Relaxed structures: amorphous Ge22Se42.9S35.1

A learned potential made each cell by melting and quenching, and set its density. DFT then relaxed only the atoms.

A cell of the glass (Ge18S28Se34), relaxed in r2SCAN-D3:
80
Lattice="13.6404 0 0 0 13.6404 0 0 0 13.6404" pbc="T T T"
Se 4.17 11.507 0.044
S 8.188 7.298 0.092
S 11.133 0.294 0.172
S 9.254 5.529 0.19
S 9.881 12.337 0.267
Se 2.027 8.344 0.44
Se 1.331 3.303 0.776
S 5.88 3.758 0.772
Se 4.542 5.568 1.016
Se 13.017 13.407 1.221
Ge 3.299 9.955 1.61
Se 7.435 0.101 2.187
S 8.544 2.013 2.266
Se 0.085 4.516 2.354
S 12.037 3.141 2.644
S 12.279 9.287 2.651
Ge 6.848 3.398 2.751
S 4.964 9.021 2.834
S 1.934 11.23 2.832
Ge 13.065 1.18 3.143
Se 1.789 1.401 3.376
S 7.817 5.309 3.448
Se 1.582 7.556 3.595
Ge 0.567 9.704 3.678
Se 9.754 11.384 3.93
Ge 6.456 0.379 4.316
S 5.576 2.439 4.339
S 4.813 12.529 4.281
Ge 3.714 8.152 4.454
Ge 11.385 9.825 4.643
S 12.053 0.387 4.966
Se 4.299 6.014 5.341
Se 2.085 0.429 5.508
Se 7.731 5.102 5.637
Se 10.362 7.985 5.749
Se 13.376 10.54 5.717
Ge 8.632 11.791 5.981
S 7.835 0.241 6.073
Ge 5.009 11.304 6.148
S 11.685 4.115 6.191
Se 3.297 9.668 6.246
S 6.234 6.574 6.286
Se 7.015 10.086 6.274
Ge 0.004 1.067 6.377
Se 0.125 3.439 6.509
Se 0.541 6.908 6.581
Ge 11.958 7.241 7.352
S 10.122 11.413 7.615
Se 11.1 5.117 8.065
S 5.168 0.751 8.209
Se 4.301 12.305 8.183
S 0.137 13.365 8.191
S 10.602 1.384 8.292
Se 1.521 6.448 8.673
Se 7.46 3.619 8.955
S 12.111 8.75 8.991
Ge 10.146 13.013 9.148
Se 2.187 2.538 9.216
Ge 9.093 2.105 9.772
Se 0.414 1.169 9.855
Se 4.199 1.535 9.973
Ge 0.257 7.935 10.037
Se 8.207 13.615 10.365
S 9.403 6.647 10.459
S 1.446 9.739 10.599
Se 11.837 12.14 10.577
Se 6.705 4.052 11.145
S 0.506 4.683 11.131
Se 3.906 6.732 11.086
Se 8.318 10.206 11.321
S 10.237 3.142 11.399
Ge 8.87 4.869 11.732
Se 13.279 6.63 11.941
Ge 2.946 8.75 11.947
Ge 9.349 8.215 12.044
Ge 10.39 11.059 12.11
S 4.789 10.003 12.193
Se 13.475 3.205 12.58
S 11.31 9.082 12.695
Se 3.181 5.235 12.786

A cell of the glass (Ge17S28Se34), relaxed in r2SCAN-D3:
79
Lattice="13.5897 0 0 0 13.5897 0 0 0 13.5897" pbc="T T T"
S 6.21 2.213 0.277
S 10.98 4.53 0.58
Ge 13.151 5.015 0.775
S 6.662 5.78 1.031
Se 7.973 1.176 1.143
Ge 10.751 6.667 1.191
Ge 7.936 7.605 1.26
S 6.718 9.45 1.387
S 12.893 7.145 1.492
Se 13.413 12.919 1.818
Ge 2.603 3.673 2.136
Se 0.254 3.422 2.348
Se 3.273 5.898 2.578
Se 1.71 9.868 2.75
S 9.431 7.208 2.894
Se 13.166 10.949 2.948
Ge 5.624 5.78 3.024
S 3.448 1.997 3.32
Se 3.201 11.517 3.366
Se 10.56 0.948 3.55
S 5.878 7.67 4.222
Se 6.246 3.939 4.354
S 0.772 0.57 4.861
S 9.945 2.51 4.967
Ge 2.221 2.22 5.194
Se 11.012 12.952 5.24
Se 1.361 4.389 5.544
Se 3.131 11.728 5.708
S 11.76 2.973 5.844
Se 7.362 7.24 5.832
Se 6.772 11.338 6.135
Ge 12.579 0.876 6.194
Ge 6.406 5.133 6.397
Se 4.736 10.22 6.497
S 10.768 9.577 6.846
Se 3.61 2.056 7.109
S 4.48 5.871 7.31
Ge 2.889 4.304 7.363
Se 12.739 6.387 7.541
Se 7.762 3.62 7.625
S 7.023 12.604 7.904
Se 0.146 11.857 8.106
S 13.114 0.381 8.326
Ge 11.098 7.9 8.295
Ge 11.59 10.849 8.512
S 9.067 6.954 8.555
Se 2.216 8.232 8.585
Ge 9.262 4.766 9.079
Se 10.268 12.672 9.205
S 1.71 4.431 9.272
Ge 0.767 6.469 9.292
Se 8.232 11.496 9.377
S 5.751 9.319 9.616
S 10.895 3.734 9.756
S 11.72 9.167 10.021
Se 4.986 2.578 10.187
S 5.936 5.635 10.281
Ge 3.649 8.888 10.395
S 4.302 0.491 10.46
S 3.019 10.943 11.052
S 8.294 1.044 11.166
Se 7.084 8.662 11.236
Se 2.272 0.674 11.309
Se 7.757 4.853 11.398
S 4.239 5.78 11.378
Se 13.484 6.91 11.451
Ge 6.826 2.592 11.725
S 3.861 7.622 12.234
Se 0.982 5.005 12.482
Se 0.064 10.376 12.787
S 5.969 12.161 12.787
S 2.268 10.603 12.921
Ge 7.93 13.249 12.912
Ge 7.239 10.353 12.976
Se 9.387 11.402 13.029
Se 9.511 7.736 13.059
Se 12.825 12.506 13.092
Se 3.209 3.172 13.504
Se 2.632 0.849 13.585

A cell of the glass (Ge18S28Se35), relaxed in r2SCAN-D3:
81
Lattice="13.7023 0 0 0 13.7023 0 0 0 13.7023" pbc="T T T"
S 9.046 9.394 0.149
S 3.218 12.261 0.138
Se 7.32 12.69 0.064
S 7.295 3.704 0.331
Ge 6.165 5.599 0.775
S 5.533 9.515 0.894
Se 12.617 1.779 1.015
Ge 7.461 10.582 1.172
Ge 9.163 7.524 1.35
S 1.901 8.995 1.356
Se 3.935 5.169 1.454
Se 10.517 12.649 1.795
Se 12.26 8.912 1.957
S 4.501 1.722 2.1
Se 7.248 6.798 2.535
Se 0.403 12.2 2.655
Se 7.735 1.238 2.941
Se 10.074 3.801 2.892
Ge 12.014 11.125 2.856
Ge 12.315 3.019 3.046
S 10.654 7.834 2.997
Ge 1.728 10.313 3.147
Se 4.385 3.744 3.213
S 5.549 0.548 3.292
Se 7.521 10.803 3.516
Se 0.256 4.628 3.638
Ge 9.395 12.218 3.828
Se 3.703 11.255 4.003
Se 4.605 9.161 4.495
S 8.674 0.449 4.742
S 0.866 8.957 4.715
S 12.59 1.65 4.814
Se 11.108 11.126 5.047
Se 9.489 3.963 5.158
Se 3.005 6.024 5.23
Ge 0.461 3.103 5.448
S 9.528 6.096 5.597
S 2.475 2.149 5.722
Ge 2.766 8.359 5.72
Se 11.587 6.615 6.292
S 5.618 0.573 7.102
Se 4.1 5.268 7.151
S 3.896 13.205 7.378
Ge 2.614 3.451 7.541
Se 0.334 4.063 7.632
S 2.695 8.778 7.923
S 9.1 12.296 8.149
Se 10.013 2.216 8.206
S 6.783 3.899 8.221
Se 4.665 9.675 8.348
S 12.581 13.288 8.274
S 8.684 7.481 8.377
Ge 10.93 7.502 8.415
S 11.597 9.642 8.436
Ge 5.543 2.104 8.762
Ge 10.521 0.088 9.035
Se 4.061 11.81 9.084
S 3.446 2.496 9.4
Ge 9.844 10.612 9.405
Ge 8.226 2.91 9.613
Se 8.32 8.91 10.038
Se 0.28 13.506 9.957
Se 1.843 6.248 10.219
Se 11.81 6.448 10.377
S 6.822 1.438 10.497
S 0.615 11.412 10.507
Se 0.068 7.681 10.731
S 9.457 4.157 10.976
S 10.276 0.037 11.232
Se 10.386 11.542 11.545
Se 6.441 11.81 11.763
S 3.272 9.499 11.888
Se 1.113 3.097 12.035
Se 2.269 5.122 12.226
Se 6.522 6.609 12.337
Se 13.47 10.939 12.514
Ge 8.329 5.108 12.635
Se 12.68 3.348 12.981
Ge 4.706 10.808 12.987
Ge 1.92 10.494 13.395
S 10.092 6.062 13.634

A cell of the glass (Ge17S28Se34), relaxed in r2SCAN-D3:
79
Lattice="13.5897 0 0 0 13.5897 0 0 0 13.5897" pbc="T T T"
S 9.867 3.517 0.099
S 6.844 5.073 0.573
Se 10.706 5.529 0.604
Se 12.445 8.597 0.742
Ge 8.118 12.063 0.723
S 4.529 8.259 0.773
Se 9.605 10.221 0.982
Ge 6.485 9.187 1.295
S 4.059 2.538 1.446
S 8.898 0.384 1.581
S 2.598 11.101 1.615
S 6.187 11.404 1.564
S 5.088 0.774 1.707
Se 0.708 7.581 1.808
Ge 5.498 4.159 2.077
Se 12.639 0.48 2.24
S 1.209 0.749 2.626
S 9.267 5.268 2.654
Ge 1.669 9.466 2.815
Ge 4.616 7.529 2.889
S 3.92 5.431 3.028
Se 12.978 3.995 3.243
Ge 1.841 12.309 3.342
Se 6.827 8.175 3.412
Se 6.887 3.25 3.744
Ge 9.065 0.078 3.797
Ge 5.733 1.199 3.848
Se 10.172 6.828 3.845
Ge 12.086 1.937 4.038
S 0.314 10.806 4.02
Se 10.609 11.878 4.111
S 9.903 2.123 4.371
Se 3.187 8.627 4.411
Ge 12.053 5.659 4.627
S 7.123 13.311 4.814
Se 3.784 1.266 5.206
Se 3.353 12.56 5.18
S 13.508 7.145 5.484
Se 9.747 10.268 5.566
Se 13.264 1.17 5.983
Se 6.443 5.892 6.004
S 1.797 4.205 6.7
Se 11.617 4.742 6.923
Ge 0.256 5.733 7.171
Se 5.55 4.07 7.273
S 7.023 7.586 7.252
S 9.112 7.494 7.447
Ge 11.882 2.34 7.463
Se 11.081 10.664 7.508
S 9.721 1.752 7.636
Se 1.699 10.185 7.736
Se 3.751 7.3 7.803
Ge 3.472 4.97 7.995
S 4.544 1.339 8.935
Ge 1.989 8.218 9.081
S 9.637 10.441 9.105
Se 0.221 6.641 9.344
Se 5.516 11.074 9.349
S 12.845 2.599 9.425
Se 9.593 8.202 9.449
Se 1.581 11.846 9.377
Se 7.958 4.426 9.571
Se 9.655 1.018 9.726
S 2.828 2.17 9.711
S 3.174 4.159 10.092
S 10.024 4.835 10.334
S 5.982 1.195 10.388
Ge 3.463 10.967 10.536
Ge 10.927 2.805 10.649
S 6.675 5.732 10.819
Ge 5.88 12.648 11.094
Se 2.736 8.813 11.237
Se 8.079 12.595 11.996
Se 12.506 7.866 12.102
Se 5.563 4.614 12.327
Se 12.527 5.536 12.32
S 4.043 12.215 12.296
Se 11.515 2.298 12.888
Se 8.205 8.8 13.323

A cell of the glass (Ge18S28Se34), relaxed in r2SCAN-D3:
80
Lattice="13.6404 0 0 0 13.6404 0 0 0 13.6404" pbc="T T T"
Se 2.565 5.765 0.33
Se 12.319 0.746 0.469
S 2.069 9.449 0.473
S 6.335 10.536 0.658
S 7.174 0.358 0.771
S 6.324 6.854 0.954
Se 10.026 11.542 1.21
Se 0.479 5.974 1.316
Ge 8.519 7.201 1.262
S 9.664 5.297 1.503
Se 7.992 3.917 1.81
Ge 0.65 8.291 1.764
Se 1.973 12.899 1.876
S 12.164 8.97 2.007
Ge 6.28 8.795 2.055
Ge 8.71 13.208 2.195
Ge 0.201 0.753 2.271
S 0.599 2.884 2.762
S 10.158 1.104 2.934
Se 8.36 8.577 3.196
Se 4.391 8.725 3.422
S 1.217 8.47 3.928
Ge 12.621 8.484 4.143
S 7.806 12.685 4.179
S 13.284 0.068 4.347
Se 4.69 10.889 4.443
Se 11.756 6.296 4.468
S 2.671 11.557 4.823
Ge 9.257 0.602 4.9
Ge 0.411 2.11 4.858
Se 1.962 5.55 5.357
Se 11.831 10.253 5.484
Se 8.256 2.598 5.668
Se 2.552 1.914 5.829
Ge 13.302 5.328 5.962
S 12.598 3.198 6.113
Se 5.504 0.283 6.58
Se 10.744 13.392 6.556
Ge 2.238 10.849 6.947
Se 2.532 3.957 6.988
S 1.247 8.857 7.336
Ge 7.146 1.675 7.531
Ge 12.704 9.352 7.499
S 0.964 12.56 7.544
Se 5.43 7.315 7.654
S 11.568 7.449 7.901
S 9.078 12.739 7.87
S 13.021 6.042 8.105
Se 4.358 10.793 8.076
S 7.521 7.464 8.446
Se 7.995 9.597 8.447
Se 4.424 13.085 8.506
S 6.324 3.469 8.565
S 8.47 0.674 9.033
S 12.079 10.601 9.23
Se 4.436 6.093 9.338
Se 4.498 2.616 9.464
Ge 0.253 11.852 9.519
Se 6.984 10.673 10.306
Se 13.251 0.234 10.54
Se 1.391 4.53 10.522
Se 2.058 10.742 10.603
Se 10.592 3.208 11.136
Se 3.963 7.555 11.155
Se 5.127 1.496 11.4
Se 8.691 4.489 11.459
S 0.057 7.698 11.641
S 8.581 11.458 11.602
Ge 1.949 6.479 11.788
S 0.329 3.474 12.194
Ge 0.775 9.699 12.298
Se 12.076 4.415 12.63
Ge 13.564 12.981 12.703
S 12.643 10.929 12.818
S 8.488 1.11 12.986
Se 5.31 3.175 13.026
S 9.294 8.335 13.142
Ge 7.693 3.199 13.187
Se 2.217 13.244 13.224
Ge 8.446 10.361 13.542

A cell of the glass (Ge17S28Se34), relaxed in r2SCAN-D3:
79
Lattice="13.5897 0 0 0 13.5897 0 0 0 13.5897" pbc="T T T"
Se 4.312 9.512 0.316
Se 8.772 13.336 0.329
Se 12.843 12.15 0.704
Se 6.185 6.746 0.767
S 8.277 6.063 0.959
S 10.148 3.201 1.171
S 6.336 2.78 1.334
S 7.731 10.41 1.311
Ge 1.836 2.122 1.392
Se 2.841 4.271 1.47
Ge 8.133 3.99 1.717
S 3.13 10.728 1.722
S 13.243 2.094 1.848
Ge 6.116 8.932 1.766
S 1.015 7.603 1.988
Se 12.721 8.723 1.969
Se 9.512 10.05 2.593
Se 3.038 0.782 2.973
Ge 2.256 9.156 3.075
Se 10.319 0.151 3.392
S 3.9 7.697 3.648
Se 2.213 4.513 3.703
S 5.507 8.959 3.914
Se 8.17 3.491 4.196
Se 12.148 8.888 4.249
Se 10.112 7.521 4.287
Ge 9.293 11.75 4.307
Se 10.578 3.826 4.409
Ge 2.921 2.422 4.64
Se 1.182 10.251 4.748
S 13.392 12.953 4.805
S 7.151 12.001 4.915
Se 11.696 0.89 5.083
Se 7.604 5.422 5.643
Se 5.308 5.579 5.63
Se 10.727 5.747 5.713
S 4.825 2.001 5.8
S 1.236 2.433 6.121
Se 10.24 11.318 6.444
Ge 0.946 0.27 6.496
Ge 7.991 11.77 6.992
Se 7.923 8.302 7.144
Ge 4.867 3.771 7.152
Se 2.87 12.661 7.21
Se 0.101 9.953 7.82
S 11.779 3.245 7.88
Se 9.875 7.805 8.279
Se 6.921 10.092 8.309
S 7.684 13.579 8.327
S 13.339 0.087 8.382
Se 9.731 2.704 8.421
Se 13.312 6.521 8.392
S 3.107 4.085 8.487
Ge 1.132 11.947 8.641
S 6.41 3.722 8.765
Se 9.679 0.387 9.132
Se 3.152 7.885 9.095
S 9.288 5.827 9.269
S 12.096 10.288 9.351
Ge 12.434 4.642 9.538
Ge 4.71 4.614 9.966
Ge 1.14 7.144 10.185
Se 4.727 6.957 10.525
S 0.599 3.728 10.584
S 1.592 11.628 10.796
Se 10.663 5.476 10.926
Ge 13.368 10.375 11.177
Se 8.171 2.892 11.57
S 1.34 5.36 11.588
Se 11.69 1.569 11.872
S 0.344 8.357 11.908
S 4.537 3.856 12.086
Se 7.372 12.922 12.095
S 5.468 0.323 12.579
S 11.839 11.269 12.562
Ge 6.171 2.457 12.684
S 1.751 1.137 12.986
Ge 9.656 1.8 13.083
Ge 13.183 0.826 13.588
